Relaxed structures: Co2Pt7

In Co2Pt7, every Co atom was replaced by Fe, Ni or Rh. Each began in the structure of Co2Pt7, and the atoms and the lattice relaxed within its symmetry.

Co2Pt7 (Fmmm), spin-polarized, relaxed in HSE06:
{"group": "Fmmm", "cell": {"a": 3.863, "b": 11.651, "c": 11.749}, "sites": [["Co", "8h", 0, 0.1668, 0.5], ["Pt", "4a", 0, 0, 0], ["Pt", "8i", 0, 0, 0.3358], ["Pt", "16m", 0, 0.1691, 0.1612]]}

Fe2Pt7 (Fmmm), spin-polarized, relaxed in r2SCAN:
{"group": "Fmmm", "cell": {"a": 3.922, "b": 11.449, "c": 11.84}, "sites": [["Fe", "8i", 0, 0, 0.34], ["Pt", "4a", 0, 0, 0], ["Pt", "8h", 0, 0.165, 0.5], ["Pt", "16m", 0, 0.157, 0.1708]]}

Fe2Pt7 (Fmmm), spin-polarized, relaxed in HSE06:
{"group": "Fmmm", "cell": {"a": 3.937, "b": 11.407, "c": 11.83}, "sites": [["Fe", "8i", 0, 0, 0.3409], ["Pt", "4a", 0, 0, 0], ["Pt", "8h", 0, 0.1653, 0.5], ["Pt", "16m", 0, 0.1573, 0.1708]]}

Ni2Pt7 (Fmmm), spin-polarized, relaxed in r2SCAN (doubtful):
{"group": "Fmmm", "cell": {"a": 3.876, "b": 11.476, "c": 11.677}, "sites": [["Ni", "8i", 0, 0, 0.3318], ["Pt", "4a", 0, 0, 0], ["Pt", "8h", 0, 0.1634, 0.5], ["Pt", "16m", 0, 0.1589, 0.1697]]}

Ni2Pt7 (Fmmm), spin-polarized, relaxed in HSE06 (doubtful):
{"group": "Fmmm", "cell": {"a": 3.861, "b": 11.587, "c": 11.672}, "sites": [["Ni", "8i", 0, 0, 0.3316], ["Pt", "4a", 0, 0, 0], ["Pt", "8h", 0, 0.1636, 0.5], ["Pt", "16m", 0, 0.1607, 0.1691]]}

Rh2Pt7 (Fmmm), relaxed in r2SCAN:
{"group": "Fmmm", "cell": {"a": 3.908, "b": 11.726, "c": 11.741}, "sites": [["Pt", "4a", 0, 0, 0], ["Pt", "8i", 0, 0, 0.3351], ["Pt", "16m", 0, 0.1675, 0.1642], ["Rh", "8h", 0, 0.1686, 0.5]]}

Rh2Pt7 (Fmmm), relaxed in HSE06:
{"group": "Fmmm", "cell": {"a": 3.893, "b": 11.682, "c": 11.699}, "sites": [["Pt", "4a", 0, 0, 0], ["Pt", "8h", 0, 0.1644, 0.5], ["Pt", "16m", 0, 0.1637, 0.1677], ["Rh", "8i", 0, 0, 0.3311]]}

Rh2Pt7 (Fmmm), held on the lattice of Co2Pt7, relaxed in PBEsol:
{"group": "Fmmm", "cell": {"a": 3.827, "b": 11.538, "c": 11.561}, "sites": [["Pt", "4a", 0, 0, 0], ["Pt", "8h", 0, 0.1651, 0.5], ["Pt", "16m", 0, 0.1644, 0.1675], ["Rh", "8i", 0, 0, 0.3316]]}

Rh2Pt7 (Fmmm), held on the lattice of Co2Pt7, relaxed in r2SCAN:
{"group": "Fmmm", "cell": {"a": 3.853, "b": 11.636, "c": 11.67}, "sites": [["Pt", "4a", 0, 0, 0], ["Pt", "8i", 0, 0, 0.335], ["Pt", "16m", 0, 0.1675, 0.1643], ["Rh", "8h", 0, 0.1685, 0.5]]}

Rh2Pt7 (Fmmm), held on the lattice of Co2Pt7, relaxed in HSE06:
{"group": "Fmmm", "cell": {"a": 3.863, "b": 11.651, "c": 11.75}, "sites": [["Pt", "4a", 0, 0, 0], ["Pt", "8i", 0, 0, 0.3356], ["Pt", "16m", 0, 0.1677, 0.1637], ["Rh", "8h", 0, 0.169, 0.5]]}
